Relaxed surfaces of TiTaN (P-3m1)

Miller indices refer to the conventional cell with roughly a = 3.0 Å, c = 9.8 Å. A slab's termination, or an adsorbate's site, needn't be the most stable one. Unless it was free, the lattice is the bulk crystal's, which may come from another functional.

A (0001) slab (4 N, 4 Ta and 4 Ti atoms), relaxed in r2SCAN:
12
Lattice="3.0308 0 0 -1.5154 2.6247 0 0 0 31.8901" pbc="T T F"
Ti 0 1.75 7.493
N 0 0 8.597
Ta 1.515 0.875 9.881
Ta 0 1.75 12.319
N 0 0 13.598
Ti 1.515 0.875 14.759
Ti 0 1.75 17.131
N 0 0 18.292
Ta 1.515 0.875 19.571
Ta 0 1.75 22.01
N 0 0 23.294
Ti 1.515 0.875 24.397

A (0001) slab with N2Ta2 beyond the crystal's formula (8 N, 8 Ta and 6 Ti atoms), relaxed in r2SCAN:
22
Lattice="3.0308 0 0 0 5.2495 0 0 0 31.8901" pbc="T T F"
Ti 1.515 4.232 7.683
N 0 5.193 8.584
N 1.515 2.654 8.717
Ta 1.515 0.886 9.79
Ta 0 3.476 9.967
Ta 0 1.746 12.314
Ta 1.515 4.384 12.321
N 0 0.003 13.599
N 1.515 2.625 13.59
Ti 1.515 0.883 14.76
Ti 0 3.504 14.754
Ti 0 1.745 17.136
Ti 1.515 4.367 17.13
N 1.515 2.624 18.3
N 0 5.246 18.291
Ta 1.515 0.865 19.57
Ta 0 3.504 19.576
Ta 0 1.773 21.923
Ta 1.515 4.363 22.101
N 1.515 2.595 23.173
N 0 0.057 23.306
Ti 1.515 1.017 24.208

A (0001) slab with N2Ta4 beyond the crystal's formula (6 N, 8 Ta and 4 Ti atoms), relaxed in r2SCAN:
18
Lattice="3.0308 0 0 0 5.2495 0 0 0 29.5688" pbc="T T F"
N 0 5.162 7.767
Ta 1.515 0.821 8.657
Ta 0 3.48 8.794
Ta 0 1.746 11.145
Ta 1.515 4.386 11.151
N 0 0 12.429
N 1.515 2.618 12.427
Ti 1.515 0.867 13.613
Ti 0 3.491 13.599
Ti 0 1.759 15.97
Ti 1.515 4.382 15.956
N 0 0 17.139
N 1.515 2.632 17.142
Ta 1.515 0.863 18.418
Ta 0 3.503 18.424
Ta 0 1.769 20.774
Ta 1.515 4.428 20.912
N 0 0.088 21.802

A (0001) slab with Ta4 beyond the crystal's formula (4 N, 8 Ta and 4 Ti atoms), relaxed in r2SCAN:
16
Lattice="3.0308 0 0 0 5.2495 0 0 0 27.0115" pbc="T T F"
Ta 1.596 1.491 7.501
Ta 0.081 4.116 7.501
Ta 0.08 1.563 9.848
Ta 1.596 4.188 9.848
N 1.597 2.478 11.177
N 0.081 5.103 11.177
Ti 1.598 0.76 12.309
Ti 0.083 3.384 12.309
Ti 0.054 1.625 14.703
Ti 1.57 4.25 14.703
N 1.597 2.488 15.834
N 0.082 5.112 15.834
Ta 1.632 0.72 17.164
Ta 0.117 3.345 17.164
Ta 2.452 1.998 19.511
Ta 0.936 4.623 19.511
